Relaxed structures from a DFT study of these cases, among others:
- the (11-21) surface of VSi2 (P6222)
- the (10-12) surface of VSi2 (P6222)
- the (10-10) surface of VSi2 (P6222)
- the (11-20) surface of VSi2 (P6222)
- the (10-11) surface of VSi2 (P6222)
- the (10-13) surface of VSi2 (P6222)
- the (11-22) surface of VSi2 (P6222)
- the (0001) surface of VSi2 (P6222)

They can include metastable forms and reference structures, such as a clean host or a free molecule. Learned potentials proposed many of the starting structures, and made any amorphous part.

A slab (14 Si and 7 V atoms), relaxed in rev-vdW-DF2 with the first 3 atoms held:
21
Lattice="4.5613 0 0 -2.2807 3.9502 0 0 0 26" pbc="T T F"
Si 1.115 0.644 12.356
V -1.14 1.975 12.356
Si 1.165 3.306 12.356
Si 1.185 0.649 5.93
Si 1.097 3.3 5.93
V -1.14 1.974 6.07
Si 0.01 1.281 8.101
Si 2.273 2.668 8.101
V 0.001 3.95 8.131
Si 3.448 0.653 10.233
V 1.141 1.975 10.233
Si -1.166 3.298 10.233
Si -0.009 1.29 14.478
Si 2.288 2.659 14.478
V 0 3.95 14.478
Si 3.447 0.632 16.61
V 1.14 1.974 16.58
Si -1.167 3.316 16.61
V -1.14 1.974 18.642
Si 1.155 0.7 18.781
Si 1.126 3.249 18.782

A slab (20 Si and 11 V atoms), relaxed in rev-vdW-DF2 with the first 7 atoms held:
31
Lattice="4.5613 0 0 0 6.3558 0 0 0 27" pbc="T T F"
Si 0 1.059 11.325
Si 3.446 3.178 11.969
Si 1.115 5.297 11.969
V 2.281 1.059 12.612
Si 1.115 3.178 13.256
Si 3.446 5.297 13.256
Si 0 1.059 13.9
Si 0 1.059 6.05
V 3.508 3.171 6.781
V 1.054 5.303 6.781
Si 2.281 1.059 7.328
Si 1.198 3.141 7.901
Si 3.363 5.333 7.901
V 0 1.059 8.687
Si 3.407 3.205 9.299
Si 1.155 5.269 9.299
Si 2.281 1.059 9.919
V 1.144 3.169 10.64
V 3.418 5.305 10.64
V 3.418 3.168 14.585
V 1.143 5.305 14.586
Si 2.282 1.058 15.306
Si 1.155 3.203 15.926
Si 3.407 5.267 15.927
V 0.002 1.056 16.538
Si 3.365 3.138 17.324
Si 1.199 5.329 17.325
Si 2.283 1.055 17.897
V 1.057 3.166 18.444
V 3.509 5.3 18.445
Si 0.002 1.055 19.175

A slab (24 Si and 14 V atoms), relaxed in rev-vdW-DF2 with the first 8 atoms held:
38
Lattice="4.5613 0 0 0 6.3558 0 0 0 29" pbc="T T F"
Si 3.396 3.178 12.569
Si 1.165 5.297 12.569
Si 2.281 1.059 13.213
V 1.14 3.178 13.9
V 3.421 5.297 13.9
Si 0 1.059 14.588
Si 3.446 3.178 15.232
Si 1.115 5.297 15.232
V 1.119 3.26 6.123
V 3.441 5.214 6.123
Si 0 1.059 6.507
Si 3.426 3.102 7.228
Si 1.135 5.372 7.228
V 2.28 1.059 8.005
Si 1.101 3.216 8.605
Si 3.459 5.259 8.605
Si 0 1.06 9.199
V 3.41 3.161 9.956
V 1.151 5.314 9.956
Si 2.28 1.059 10.635
Si 1.158 3.176 11.27
Si 3.404 5.299 11.27
V 0 1.059 11.932
V 2.28 1.059 15.869
Si 1.123 3.175 16.531
Si 3.438 5.299 16.531
Si 0 1.059 17.166
V 3.431 3.161 17.845
V 1.13 5.314 17.845
Si 2.28 1.059 18.602
Si 1.178 3.215 19.196
Si 3.382 5.259 19.195
V 0 1.059 19.796
Si 3.415 3.102 20.573
Si 1.146 5.372 20.573
Si 2.28 1.059 21.294
V 1.16 3.26 21.678
V 3.4 5.214 21.678

A slab (24 Si and 14 V atoms, net moment 3.4 μB), relaxed in rev-vdW-DF2 with the first 8 atoms held:
38
Lattice="4.5613 0 0 0 6.3558 0 0 0 29" pbc="T T F"
Si 3.396 3.178 12.569
Si 1.165 5.297 12.569
Si 2.281 1.059 13.213
V 1.14 3.178 13.9
V 3.421 5.297 13.9
Si 0 1.059 14.588
Si 3.446 3.178 15.232
Si 1.115 5.297 15.232
V 1.109 3.269 6.112
V 3.452 5.206 6.112
Si 0 1.059 6.517
Si 3.419 3.101 7.236
Si 1.142 5.373 7.236
V 2.28 1.059 8.014
Si 1.1 3.212 8.603
Si 3.461 5.263 8.603
Si 0 1.06 9.202
V 3.409 3.162 9.954
V 1.152 5.312 9.954
Si 2.28 1.059 10.637
Si 1.157 3.176 11.27
Si 3.404 5.298 11.27
V 0 1.059 11.932
V 2.28 1.059 15.869
Si 1.123 3.176 16.53
Si 3.438 5.298 16.53
Si 0 1.059 17.164
V 3.432 3.162 17.847
V 1.129 5.312 17.846
Si 2.28 1.059 18.599
Si 1.18 3.212 19.198
Si 3.38 5.263 19.198
V 0 1.059 19.787
Si 3.423 3.101 20.565
Si 1.138 5.373 20.564
Si 2.28 1.059 21.284
V 1.171 3.269 21.688
V 3.389 5.206 21.688

A slab (24 Si and 10 V atoms), relaxed in rev-vdW-DF2 with the first 8 atoms held:
34
Lattice="4.5613 0 0 0 6.3558 0 0 0 28" pbc="T T F"
Si 3.396 3.178 11.882
Si 1.165 5.297 11.882
Si 2.281 1.059 12.526
V 1.14 3.178 13.213
V 3.421 5.297 13.213
Si 0 1.059 13.9
Si 3.446 3.178 14.544
Si 1.115 5.297 14.544
Si 0 1.058 6.153
Si 3.307 3.26 6.595
Si 1.255 5.214 6.596
V 2.281 1.059 7.35
Si 1.093 3.166 7.894
Si 3.469 5.308 7.894
Si 0.001 1.059 8.606
V 3.428 3.204 9.26
V 1.135 5.27 9.26
Si 2.282 1.059 9.928
Si 1.162 3.174 10.59
Si 3.399 5.301 10.59
V 0 1.059 11.247
V 2.28 1.06 15.18
Si 1.119 3.174 15.837
Si 3.443 5.301 15.836
Si 0 1.06 16.499
V 3.415 3.204 17.167
V 1.147 5.271 17.166
Si 2.281 1.059 17.821
Si 1.188 3.167 18.533
Si 3.374 5.308 18.532
V 0 1.06 19.077
Si 3.535 3.261 19.831
Si 1.026 5.214 19.831
Si 2.281 1.058 20.273

A slab (22 Si and 10 V atoms), relaxed in rev-vdW-DF2 with the first 8 atoms held:
32
Lattice="4.5613 0 0 0 6.3558 0 0 0 27" pbc="T T F"
Si 3.396 3.178 11.238
Si 1.165 5.297 11.238
Si 2.281 1.059 11.882
V 1.14 3.178 12.569
V 3.421 5.297 12.569
Si 0 1.059 13.256
Si 3.446 3.178 13.9
Si 1.115 5.297 13.9
Si 3.577 2.971 6.054
Si 0.985 5.506 6.054
V 2.281 1.061 6.763
Si 1.196 3.237 7.209
Si 3.366 5.24 7.208
Si 0 1.061 7.789
V 3.442 3.198 8.637
V 1.118 5.278 8.637
Si 2.281 1.06 9.289
Si 1.163 3.164 9.936
Si 3.398 5.312 9.937
V 0 1.06 10.579
V 2.281 1.059 14.559
Si 1.118 3.163 15.202
Si 3.444 5.311 15.202
Si 0 1.059 15.849
V 3.399 3.197 16.502
V 1.162 5.277 16.502
Si 2.281 1.059 17.35
Si 1.085 3.235 17.93
Si 3.476 5.239 17.93
V 0 1.059 18.376
Si 3.266 2.97 19.084
Si 1.296 5.504 19.084

A slab (24 Si and 13 V atoms), relaxed in rev-vdW-DF2 with the first 7 atoms held:
37
Lattice="4.5613 0 0 0 6.3558 0 0 0 29" pbc="T T F"
Si 2.281 1.059 12.613
Si 1.165 3.178 13.257
Si 3.396 5.297 13.257
V 0 1.059 13.9
Si 3.396 3.178 14.544
Si 1.165 5.297 14.544
Si 2.281 1.059 15.188
V 0 1.059 6.242
Si 3.585 3.226 6.584
Si 0.978 5.249 6.584
Si 2.281 1.059 7.241
V 1.168 3.17 7.974
V 3.394 5.305 7.974
Si 0 1.06 8.715
Si 3.446 3.171 9.267
Si 1.115 5.303 9.267
V 2.281 1.059 9.95
Si 1.116 3.187 10.584
Si 3.446 5.287 10.584
Si 0 1.06 11.261
V 3.421 3.179 11.927
V 1.14 5.296 11.927
V 1.14 3.178 15.874
V 3.42 5.295 15.874
Si 0 1.059 16.54
Si 3.445 3.187 17.217
Si 1.115 5.286 17.217
V 2.279 1.059 17.851
Si 1.114 3.17 18.534
Si 3.445 5.302 18.534
Si 4.56 1.059 19.086
V 3.392 3.169 19.828
V 1.166 5.304 19.827
Si 2.279 1.058 20.56
Si 0.975 3.224 21.217
Si 3.582 5.248 21.217
V 4.559 1.058 21.56

A slab (24 Si and 11 V atoms), relaxed in rev-vdW-DF2 with the first 7 atoms held:
35
Lattice="4.5613 0 0 0 6.3558 0 0 0 28" pbc="T T F"
Si 2.281 1.059 11.968
Si 1.165 3.178 12.613
Si 3.396 5.297 12.613
V 0 1.059 13.257
Si 3.396 3.178 13.9
Si 1.165 5.297 13.9
Si 2.281 1.059 14.544
Si 3.554 3.059 6.129
Si 1.007 5.412 6.128
Si 2.28 1.057 6.709
V 1.179 3.186 7.336
V 3.382 5.284 7.337
Si 4.561 1.058 7.956
Si 3.452 3.167 8.661
Si 1.108 5.305 8.661
V 2.28 1.058 9.342
Si 1.12 3.173 9.938
Si 3.441 5.3 9.937
Si 0 1.059 10.586
V 3.423 3.182 11.282
V 1.138 5.292 11.282
V 1.138 3.183 15.231
V 3.423 5.293 15.231
Si 4.561 1.061 15.927
Si 3.441 3.175 16.576
Si 1.12 5.302 16.575
V 2.28 1.061 17.171
Si 1.108 3.17 17.852
Si 3.452 5.308 17.852
Si 4.56 1.062 18.557
V 3.381 3.191 19.176
V 1.178 5.289 19.176
Si 2.28 1.062 19.804
Si 1.006 3.063 20.383
Si 3.553 5.416 20.384

A slab (28 Si and 12 V atoms), relaxed in rev-vdW-DF2 with the first 8 atoms held:
40
Lattice="4.5613 0 0 -2.2807 7.4833 0 0 0 28" pbc="T T F"
Si 3.446 2.552 12.187
V -1.14 5.054 12.175
Si 2.281 7.216 12.71
Si 1.115 1.872 13.281
Si 1.115 4.351 13.306
Si 0 6.49 13.877
V 3.421 1.169 14.412
Si -1.115 3.671 14.4
Si 0.123 3.818 6.021
Si 3.382 0.992 6.515
Si 1.273 6.079 6.635
Si 2.267 3.13 7.089
Si 1.133 0.331 7.57
V -1.112 5.332 7.701
V -0.016 2.466 8.309
Si 1.164 4.656 8.78
V 1.131 7.172 8.887
Si 2.249 1.813 9.308
Si -1.169 3.966 9.916
Si -1.167 6.462 9.924
Si 0.003 1.105 10.526
V 1.137 3.254 11.048
Si 1.163 5.756 11.033
V 2.279 0.408 11.631
V 2.279 5.814 14.957
V 1.138 2.968 15.539
Si 1.162 0.467 15.554
Si 0.003 5.118 16.062
Si 3.393 2.257 16.67
Si 1.113 7.245 16.663
Si 2.248 4.411 17.28
V -1.15 6.534 17.701
Si 1.164 1.567 17.806
V -0.017 3.756 18.28
V 3.45 0.892 18.886
Si 1.132 5.892 19.018
Si 2.268 3.092 19.498
Si 1.275 0.144 19.952
Si -1.182 5.233 20.072
Si 0.127 2.4 20.569

A slab (26 Si and 12 V atoms), relaxed in rev-vdW-DF2 with the first 8 atoms held:
38
Lattice="4.5613 0 0 -2.2807 7.4833 0 0 0 27" pbc="T T F"
Si 3.446 2.552 11.616
V -1.14 5.054 11.604
Si 2.281 7.216 12.139
Si 1.115 1.872 12.71
Si 1.115 4.351 12.735
Si 0 6.49 13.306
V 3.421 1.169 13.841
Si -1.115 3.671 13.828
Si 3.512 0.89 6.022
Si 1.136 5.934 5.992
Si 2.368 3.207 6.6
Si 1.146 0.317 7.063
V -1.132 5.387 7.17
V 0.024 2.472 7.685
Si 1.13 4.674 8.188
V 1.12 7.165 8.333
Si 2.268 1.826 8.733
Si -1.18 3.97 9.325
Si -1.182 6.459 9.377
Si 0.006 1.115 9.939
V 1.144 3.247 10.482
Si 1.157 5.744 10.462
V 2.285 0.412 11.046
V 2.285 5.811 14.399
Si 1.157 0.478 14.982
V 1.144 2.975 14.963
Si 0.006 5.108 15.505
Si 3.381 2.253 16.119
Si 1.098 7.246 16.068
Si 2.268 4.397 16.712
V -1.161 6.541 17.112
Si 1.13 1.548 17.257
V 0.024 3.751 17.759
V 3.43 0.836 18.275
Si 1.144 5.906 18.384
Si 2.368 3.015 18.845
Si -1.054 5.332 19.422
Si 1.138 0.288 19.453

A slab (22 Si and 12 V atoms), relaxed in rev-vdW-DF2 with the first 8 atoms held:
34
Lattice="4.5613 0 0 -2.2807 7.4833 0 0 0 26" pbc="T T F"
Si 3.446 2.552 11.02
V -1.14 5.054 11.008
Si 2.281 7.216 11.543
Si 1.115 1.872 12.114
Si 1.115 4.351 12.139
Si 0 6.49 12.71
V 3.421 1.169 13.245
Si -1.115 3.671 13.233
Si 2.371 3.155 6.047
Si 1.038 0.346 6.536
V -1.104 5.388 6.642
V 0.014 2.53 7.167
Si 1.176 4.694 7.476
V 1.119 7.144 7.692
Si 2.297 1.821 8.11
Si -1.181 3.985 8.755
Si -1.169 6.458 8.819
Si -0.003 1.101 9.348
Si 1.165 5.74 9.842
V 1.139 3.242 9.86
V 2.288 0.414 10.46
V 2.288 5.808 13.794
Si 1.165 0.483 14.411
V 1.139 2.981 14.393
Si -0.003 5.122 14.904
Si 1.111 7.248 15.434
Si 3.38 2.237 15.498
Si 2.296 4.402 16.141
V -1.161 6.561 16.56
Si 1.175 1.528 16.777
V 0.014 3.694 17.086
V 3.456 0.834 17.611
Si 1.038 5.876 17.717
Si 2.371 3.068 18.204

A slab (26 Si and 15 V atoms), relaxed in rev-vdW-DF2 with the first 7 atoms held:
41
Lattice="4.5613 0 0 -2.2807 7.4833 0 0 0 28" pbc="T T F"
Si 0 1.092 12.187
V 1.14 3.254 12.722
Si 1.165 5.756 12.71
V 2.281 0.412 13.281
V -1.14 5.054 13.841
Si 3.446 2.552 13.853
Si 2.281 7.216 14.375
Si 3.303 2.436 6.022
V 3.564 0.048 6.179
V 2.315 4.612 6.749
Si -1.006 6.739 6.904
V 1.11 1.743 7.185
Si 0.036 3.951 7.574
Si 1.112 6.093 8.224
Si 3.404 1.084 8.309
Si 2.28 3.173 8.854
Si 1.164 0.337 9.302
V -1.164 5.326 9.319
V 0.01 2.506 9.942
Si 1.156 4.647 10.487
V 1.147 7.137 10.495
Si 2.268 1.799 11.028
Si -1.175 3.954 11.59
Si -1.154 6.441 11.599
Si 1.126 1.867 14.964
Si 1.106 4.354 14.973
Si -0.013 6.509 15.535
V 3.427 1.171 16.068
Si 3.437 3.661 16.076
V 2.291 5.802 16.621
V 1.116 2.981 17.244
Si 1.164 0.487 17.261
Si -0.001 5.134 17.709
Si 3.392 2.214 18.339
Si 1.124 7.223 18.254
Si 2.316 4.357 18.99
V -1.171 6.565 19.378
Si 1.274 1.569 19.659
V 0.034 3.696 19.814
V 3.564 0.776 20.384
Si 1.022 5.872 20.541

A slab (24 Si and 13 V atoms), relaxed in rev-vdW-DF2 with the first 7 atoms held:
37
Lattice="4.5613 0 0 -2.2807 7.4833 0 0 0 27" pbc="T T F"
Si 0 1.092 11.616
Si 1.165 5.756 12.139
V 1.14 3.254 12.151
V 2.281 0.412 12.71
Si 3.446 2.552 13.281
V -1.14 5.054 13.269
Si 2.281 7.216 13.804
V 2.326 4.558 6.31
Si -1.354 6.812 6.429
V 1.168 1.802 6.681
Si 0.005 3.898 7.061
Si 3.45 1.121 7.487
Si 1.072 6.055 7.688
Si 2.298 3.135 8.348
Si 1.175 0.366 8.729
V -1.197 5.351 8.741
V 0.013 2.488 9.385
Si 1.14 4.645 9.924
V 1.159 7.148 9.89
Si 2.28 1.791 10.468
Si -1.175 3.955 11.027
Si -1.155 6.442 11.028
Si 1.125 1.866 14.393
Si 1.106 4.353 14.393
Si 0 6.517 14.952
V 3.44 1.16 15.53
Si 3.421 3.663 15.496
V 2.294 5.819 16.035
Si 1.175 0.458 16.691
V 1.084 2.957 16.679
Si 0.018 5.173 17.072
Si 3.353 2.252 17.732
Si 1.17 7.186 17.933
Si 2.288 4.41 18.358
V -1.112 6.506 18.739
Si 0.928 1.495 18.992
V 0.047 3.749 19.109

A slab (24 Si and 13 V atoms, net moment 3.9 μB), relaxed in rev-vdW-DF2 with the first 7 atoms held:
37
Lattice="4.5613 0 0 -2.2807 7.4833 0 0 0 27" pbc="T T F"
Si 0 1.092 11.616
Si 1.165 5.756 12.139
V 1.14 3.254 12.151
V 2.281 0.412 12.71
Si 3.446 2.552 13.281
V -1.14 5.054 13.269
Si 2.281 7.216 13.804
V 2.296 4.515 6.249
Si -1.385 6.804 6.445
V 1.16 1.813 6.666
Si -0.022 3.909 7.071
Si 3.442 1.115 7.492
Si 1.084 6.036 7.685
Si 2.3 3.153 8.335
Si 1.175 0.365 8.726
V -1.179 5.362 8.774
V 0.009 2.488 9.374
Si 1.144 4.644 9.926
V 1.155 7.146 9.891
Si 2.278 1.794 10.459
Si -1.172 3.955 11.026
Si -1.157 6.441 11.035
Si 1.123 1.867 14.385
Si 1.109 4.353 14.394
Si -0.003 6.514 14.961
V 3.436 1.162 15.53
Si 3.425 3.663 15.495
V 2.29 5.82 16.046
V 1.102 2.946 16.646
Si 1.175 0.46 16.694
Si 0.019 5.155 17.085
Si 3.365 2.272 17.735
Si 1.162 7.193 17.928
Si 2.259 4.399 18.349
V -1.121 6.495 18.755
Si 0.896 1.504 18.976
V 0.015 3.793 19.171

A slab (24 Si and 11 V atoms), relaxed in rev-vdW-DF2 with the first 7 atoms held:
35
Lattice="4.5613 0 0 -2.2807 7.4833 0 0 0 26" pbc="T T F"
Si 0 1.092 11.057
V 1.14 3.254 11.592
Si 1.165 5.756 11.579
V 2.281 0.412 12.151
Si 3.446 2.552 12.722
V -1.14 5.054 12.71
Si 2.281 7.216 13.245
Si -1.431 6.791 6.046
V 1.064 1.742 6.147
Si -0.066 3.825 6.526
Si 3.391 1.047 6.961
Si 1.151 5.945 7.152
Si 2.265 3.197 7.67
Si 1.151 0.358 8.214
V -1.105 5.336 8.238
V -0.001 2.482 8.826
Si 1.178 4.633 9.343
V 1.127 7.147 9.349
Si 2.279 1.829 9.862
Si -1.157 3.96 10.467
Si -1.162 6.437 10.481
Si 1.119 1.87 13.821
Si 1.124 4.348 13.835
Si -0.002 6.479 14.44
V 3.408 1.161 14.953
Si -1.102 3.675 14.959
V 2.279 5.826 15.476
Si 1.151 0.467 16.088
V 1.176 2.972 16.064
Si -0.015 5.111 16.631
Si 3.432 2.363 17.15
Si 1.11 7.26 17.34
Si 2.214 4.482 17.776
V -1.217 6.565 18.154
Si 0.849 1.517 18.255

A slab (34 Si and 18 V atoms), relaxed in rev-vdW-DF2 with the first 10 atoms held:
52
Lattice="4.5613 0 0 0 10.1397 0 0 0 27" pbc="T T F"
V 0 5.194 11.759
Si 1.115 1.29 12.181
V 3.421 8.061 12.172
Si 2.281 4.191 12.567
Si 3.446 0.287 12.988
Si 1.165 7.024 13.007
Si 0 3.12 13.428
Si 3.396 6.02 13.814
V 1.14 9.389 13.823
V 2.281 2.116 14.236
Si 2.134 2.274 5.955
Si 1.188 4.939 6.392
V 3.326 8.494 6.584
V 4.518 1.355 6.88
Si 1.071 7.419 7.085
V 3.464 4.009 7.275
Si 2.212 0.272 7.519
Si 3.387 6.393 7.884
Si 1.18 3.071 8.065
Si 0.03 9.313 8.417
Si 3.362 2.017 8.897
V 1.125 5.413 8.909
V 2.275 8.268 9.219
V 1.128 0.995 9.701
Si 3.388 4.38 9.709
Si 4.516 7.264 10.03
Si 1.156 3.365 10.524
Si 3.443 10.087 10.505
Si 2.271 6.212 10.948
Si 1.112 9.081 11.329
V 3.417 2.325 11.358
V 1.137 4.985 14.638
Si 3.393 8.369 14.666
Si 4.552 1.099 15.047
Si 3.437 3.945 15.472
Si 1.162 7.363 15.49
Si 2.236 0.047 15.964
Si 1.108 2.93 16.287
V 3.409 6.315 16.295
V 4.555 9.183 16.771
V 3.408 1.896 17.087
Si 1.081 5.293 17.099
Si 2.311 8.14 17.577
Si 3.459 4.239 17.932
Si 1.109 0.914 18.112
Si 4.493 7.042 18.475
V 1.182 3.299 18.72
Si 3.356 10.028 18.911
V 2.238 5.96 19.115
V 1.053 8.952 19.418
Si 3.467 2.371 19.603
Si 4.416 5.039 20.039

A slab (32 Si and 18 V atoms), relaxed in rev-vdW-DF2 with the first 10 atoms held:
50
Lattice="4.5613 0 0 0 10.1397 0 0 0 27" pbc="T T F"
V 0 5.194 11.374
Si 1.115 1.29 11.796
V 3.421 8.061 11.787
Si 2.281 4.191 12.181
Si 3.446 0.287 12.603
Si 1.165 7.024 12.621
Si 0 3.12 13.043
Si 3.396 6.02 13.428
V 1.14 9.389 13.437
V 2.281 2.116 13.85
Si 1.233 4.903 5.989
V 3.459 8.571 6.18
V 0.002 1.082 6.638
Si 1.156 7.463 6.715
V 3.472 4.14 6.895
Si 2.255 0.232 7.199
Si 1.213 3.041 7.519
Si 3.442 6.467 7.535
Si 0.048 9.223 8.142
Si 3.37 2.069 8.462
V 1.148 5.427 8.511
V 2.291 8.257 8.904
V 1.099 1.003 9.295
Si 3.4 4.397 9.315
Si 4.538 7.232 9.699
Si 1.164 3.37 10.073
Si 3.427 10.106 10.137
Si 2.279 6.201 10.571
V 3.425 2.329 10.949
Si 1.105 9.086 10.954
V 1.144 4.981 14.275
Si 3.385 8.364 14.27
Si 4.559 1.109 14.653
Si 1.146 7.345 15.087
Si 3.444 3.94 15.151
Si 2.257 0.079 15.525
Si 1.12 2.914 15.909
V 3.379 6.307 15.929
V 0.011 9.194 16.32
V 3.429 1.883 16.713
Si 1.089 5.241 16.762
Si 2.329 8.228 17.081
Si 1.162 0.844 17.689
Si 3.493 4.269 17.706
Si 4.536 7.079 18.024
V 1.191 3.171 18.329
Si 3.438 9.987 18.509
V 2.283 6.229 18.585
V 1.18 8.878 19.044
Si 3.513 2.405 19.235

A slab (32 Si and 18 V atoms, net moment 4.6 μB), relaxed in rev-vdW-DF2 with the first 10 atoms held:
50
Lattice="4.5613 0 0 0 10.1397 0 0 0 27" pbc="T T F"
V 0 5.194 11.374
Si 1.115 1.29 11.796
V 3.421 8.061 11.787
Si 2.281 4.191 12.181
Si 3.446 0.287 12.603
Si 1.165 7.024 12.621
Si 0 3.12 13.043
Si 3.396 6.02 13.428
V 1.14 9.389 13.437
V 2.281 2.116 13.85
Si 1.237 4.901 5.999
V 3.441 8.588 6.17
V 4.54 1.084 6.568
Si 1.155 7.463 6.721
V 3.474 4.136 6.893
Si 2.234 0.246 7.206
Si 1.214 3.027 7.528
Si 3.436 6.468 7.517
Si 0.048 9.241 8.132
Si 3.389 2.061 8.455
V 1.141 5.425 8.513
V 2.287 8.266 8.901
V 1.125 1 9.32
Si 3.397 4.398 9.312
Si 4.535 7.24 9.685
Si 1.164 3.372 10.073
Si 3.436 10.108 10.137
Si 2.278 6.206 10.567
V 3.422 2.331 10.95
Si 1.108 9.086 10.953
V 1.141 4.98 14.274
Si 3.389 8.364 14.271
Si 4.559 1.105 14.656
Si 1.155 7.342 15.087
Si 3.445 3.938 15.151
Si 2.254 0.071 15.539
Si 1.117 2.913 15.912
V 3.405 6.31 15.904
V 0.007 9.184 16.323
V 3.423 1.885 16.711
Si 1.108 5.25 16.769
Si 2.329 8.21 17.091
Si 1.156 0.842 17.707
Si 3.494 4.282 17.697
Si 4.515 7.066 18.017
V 1.193 3.175 18.33
Si 3.436 9.987 18.503
V 2.259 6.227 18.655
V 1.162 8.861 19.054
Si 3.517 2.407 19.225

A slab (30 Si and 16 V atoms), relaxed in rev-vdW-DF2 with the first 10 atoms held:
46
Lattice="4.5613 0 0 0 10.1397 0 0 0 26" pbc="T T F"
V 0 5.194 10.952
Si 1.115 1.29 11.374
V 3.421 8.061 11.365
Si 2.281 4.191 11.759
Si 3.446 0.287 12.181
Si 1.165 7.024 12.199
Si 0 3.12 12.621
Si 3.396 6.02 13.007
V 1.14 9.389 13.016
V 2.281 2.116 13.428
Si 1.4 7.814 6.144
V 0.15 1.092 6.342
V 3.586 4.122 6.617
Si 2.419 0.062 6.792
Si 1.298 3.132 7.046
Si 3.333 6.463 7.148
Si 0.026 9.166 7.647
Si 3.375 2.066 8.055
V 1.101 5.381 8.077
V 2.29 8.261 8.547
V 1.11 1 8.815
Si 3.388 4.372 8.953
Si 4.543 7.239 9.257
Si 1.157 3.356 9.661
Si 3.448 10.109 9.721
Si 2.273 6.201 10.135
V 3.418 2.326 10.548
Si 1.1 9.091 10.531
V 1.137 4.985 13.832
Si 3.38 8.359 13.85
Si 4.554 1.109 14.246
Si 3.437 3.955 14.719
Si 1.168 7.341 14.66
Si 2.263 0.071 15.123
Si 1.107 2.939 15.427
V 3.39 6.31 15.565
V 0.01 9.189 15.834
V 3.382 1.93 16.304
Si 1.094 5.245 16.325
Si 2.306 8.284 16.734
Si 1.054 0.848 17.232
Si 3.579 4.179 17.334
Si 0.137 7.248 17.589
V 1.305 3.189 17.763
V 2.43 6.218 18.039
Si 3.679 9.64 18.234

A slab (36 Si and 17 V atoms), relaxed in rev-vdW-DF2 with the first 11 atoms held:
53
Lattice="4.5613 0 0 0 10.1397 0 0 0 28" pbc="T T F"
Si 1.165 3.365 11.768
Si 3.446 10.102 11.787
Si 2.281 6.198 12.208
V 3.421 2.327 12.603
Si 1.115 9.098 12.594
V 0 5.194 13.016
Si 1.115 1.29 13.437
V 3.421 8.061 13.428
Si 2.281 4.191 13.823
Si 3.446 0.287 14.245
Si 1.165 7.024 14.263
Si 3.567 0.557 5.928
V 1.132 7.214 6.186
Si 0.059 3.017 6.336
Si 3.415 6.161 6.748
Si 1.122 9.559 6.745
Si 2.281 2.237 7.194
Si 1.156 5.09 7.548
V 3.438 8.498 7.659
V 0.018 1.171 8.202
V 3.479 4.053 8.467
Si 1.115 7.437 8.531
Si 2.29 0.211 8.842
Si 3.445 6.431 9.236
Si 1.189 3.062 9.276
Si 0.011 9.263 9.741
Si 3.39 2.044 10.137
V 1.134 5.4 10.12
V 2.29 8.254 10.559
V 1.138 1.001 10.948
Si 3.403 4.381 10.944
Si 4.553 7.253 11.345
Si 4.553 3.136 14.687
Si 3.403 6.007 15.088
V 1.138 9.387 15.083
V 2.29 2.135 15.472
V 1.134 4.989 15.911
Si 3.39 8.345 15.894
Si 0.011 1.125 16.29
Si 3.445 3.958 16.795
Si 1.19 7.326 16.756
Si 2.29 0.038 17.189
Si 1.115 2.952 17.5
V 3.479 6.336 17.565
V 0.019 9.218 17.828
V 3.439 1.891 18.372
Si 1.156 5.298 18.484
Si 2.282 8.153 18.837
Si 1.122 0.829 19.286
Si 3.415 4.227 19.283
Si 0.06 7.371 19.697
V 1.132 3.173 19.845
Si 3.569 9.83 20.104

A slab (34 Si and 15 V atoms), relaxed in rev-vdW-DF2 with the first 11 atoms held:
49
Lattice="4.5613 0 0 0 10.1397 0 0 0 27" pbc="T T F"
Si 1.165 3.365 11.374
Si 3.446 10.102 11.392
Si 2.281 6.198 11.814
V 3.421 2.327 12.208
Si 1.115 9.098 12.199
V 0 5.194 12.621
Si 1.115 1.29 13.043
V 3.421 8.061 13.034
Si 2.281 4.191 13.428
Si 3.446 0.287 13.85
Si 1.165 7.024 13.868
Si 0.065 3.026 5.927
Si 3.197 6.188 6.534
Si 1.112 9.354 6.533
Si 2.347 2.204 6.873
Si 1.109 5.008 7.162
V 3.395 8.498 7.329
V 0.007 1.177 7.74
Si 1.156 7.408 7.988
V 3.451 4.114 8.116
Si 2.289 0.226 8.416
Si 1.166 3.062 8.875
Si 3.444 6.464 8.909
Si 0.026 9.255 9.351
Si 3.402 2.04 9.725
V 1.135 5.399 9.731
V 2.282 8.258 10.171
V 1.138 0.993 10.554
Si 3.392 4.368 10.57
Si 0.006 7.263 10.959
Si 0.006 3.125 14.283
Si 3.392 6.02 14.672
V 1.138 9.395 14.688
V 2.282 2.13 15.07
V 1.135 4.99 15.511
Si 3.402 8.348 15.517
Si 0.026 1.134 15.891
Si 3.444 3.925 16.333
Si 1.167 7.327 16.367
Si 2.289 0.023 16.826
V 3.451 6.274 17.125
Si 1.156 2.981 17.254
V 0.007 9.212 17.502
V 3.395 1.891 17.912
Si 1.109 5.381 18.08
Si 2.347 8.183 18.368
Si 1.112 1.036 18.708
Si 3.198 4.201 18.707
Si 0.063 7.362 19.316

A slab (32 Si and 15 V atoms), relaxed in rev-vdW-DF2 with the first 11 atoms held:
47
Lattice="4.5613 0 0 0 10.1397 0 0 0 26" pbc="T T F"
Si 1.165 3.365 10.952
Si 3.446 10.102 10.97
Si 2.281 6.198 11.392
V 3.421 2.327 11.787
Si 1.115 9.098 11.777
V 0 5.194 12.199
Si 1.115 1.29 12.621
V 3.421 8.061 12.612
Si 2.281 4.191 13.007
Si 3.446 0.287 13.428
Si 1.165 7.024 13.446
Si 3.327 6.186 6.12
Si 1.137 9.441 6.091
Si 2.269 2.16 6.495
Si 1.148 5.025 6.812
V 3.41 8.515 6.89
V 0.003 1.19 7.329
Si 1.168 7.426 7.518
V 3.425 4.109 7.685
Si 2.283 0.223 8.027
Si 1.126 3.076 8.423
Si 3.451 6.452 8.493
Si 0.02 9.252 8.922
Si 3.373 2.038 9.306
V 1.152 5.413 9.325
V 2.279 8.251 9.732
V 1.122 0.994 10.134
Si 3.394 4.365 10.143
Si 0.002 7.267 10.535
Si 0.002 3.122 13.863
Si 3.394 6.023 14.255
V 1.122 9.395 14.265
V 2.279 2.137 14.667
V 1.152 4.975 15.074
Si 3.373 8.351 15.093
Si 0.02 1.137 15.477
Si 3.451 3.937 15.906
Si 1.126 7.312 15.976
Si 2.283 0.026 16.371
V 3.425 6.279 16.714
Si 1.168 2.962 16.88
V 0.003 9.198 17.07
V 3.41 1.873 17.508
Si 1.148 5.363 17.586
Si 2.269 8.228 17.903
Si 1.137 0.947 18.308
Si 3.326 4.202 18.279
